Tetragonal Na5Sr2As3 from first principles

This crystal was derived from K5Sr2As3 (I4/mmm; itself a randomly generated crystal) by replacing K by Na.

Method
PBE: plane-wave DFT (VASP), gave the structure
MACE-MPA-0: machine-learned potential, relaxed for itself
rSCAN: meta-GGA DFT (GPAW), at the PBE geometry
LDA: plane-wave DFT (GPAW), at the PBE geometry

Computing times, on virtual CPUs of a shared server
Method | k-points | One run
PBE (VASP) | 5×5×5 | not given
LDA (GPAW) | 5×5×5 | 9.2 min on 2 CPUs
rSCAN (GPAW) | 5×5×5 | 21 min on 4 CPUs
MACE-MPA-0 | n/a | under 1 s on 1 CPU
One run is the wall time to compute the 10-atom cell from scratch, at fixed geometry with those k-points, plus any analysis of its bands, orbitals and charges, which differs between methods.

Structure
data_Na5Sr2As3
_symmetry_space_group_name_H-M 'I4/mmm'
_symmetry_Int_Tables_number 139
_cell_length_a 5.172
_cell_length_b 5.172
_cell_length_c 21.692
_cell_angle_alpha 90
_cell_angle_beta 90
_cell_angle_gamma 90
loop_
_atom_site_label
_atom_site_fract_x
_atom_site_fract_y
_atom_site_fract_z
Na1 0 0.5 0.0858
Na2 0 0 0.5
As1 0 0 0.3313
As2 0 0 0
Sr1 0 0.5 0.25

Properties
Property | Method and value
Band gap (eV) | PBE gives 0.26, rSCAN gives 0.65, LDA gives 0.12
Formation energy (eV/atom) | PBE gives −0.592, MACE-MPA-0 gives −0.595
Volume per atom (Å³) | PBE gives 29.01, MACE-MPA-0 gives 28.06
Bulk modulus (GPa) | MACE-MPA-0 gives 26
Harmonic-mean electron mass (m_e) | rSCAN gives 0.140
Harmonic-mean hole mass (m_e) | rSCAN gives 0.80

Stability
At 0 K, MACE-MPA-0 finds no imaginary vibration in a supercell of 40 atoms.